Relaxed surfaces of ZrSi (P213)

Miller indices refer to the conventional cell with roughly a = 5.2 Å. A slab's termination, or an adsorbate's site, needn't be the most stable one. Unless it was free, the lattice is the bulk crystal's, which may come from another functional.

A (100) slab (12 Si and 12 Zr atoms), relaxed in r2SCAN with the first 8 atoms held:
24
Lattice="5.3188 0 0 0 5.3188 0 0 0 29.3837" pbc="T T F"
Zr 1.873 4.532 12.819
Si 0.856 1.804 12.888
Si 4.463 4.463 13.836
Zr 3.446 1.873 13.906
Zr 0.786 0.786 15.478
Si 1.804 3.515 15.547
Si 3.515 0.856 16.496
Zr 4.532 3.446 16.565
Si 1.228 2.031 7.536
Zr 1.114 4.716 7.827
Zr 3.934 2.177 8.367
Si 3.76 4.846 8.581
Si 2.115 3.82 10.14
Zr 1.896 1.184 10.409
Si 4.563 1.053 11.149
Zr 4.726 3.675 11.113
Si 1.904 1.607 18.234
Zr 2.066 4.303 18.27
Zr 4.556 1.475 18.974
Si 4.774 4.158 19.243
Si 1.101 3.132 20.803
Zr 1.274 0.482 21.016
Zr 3.773 3.262 21.556
Si 3.887 0.629 21.848
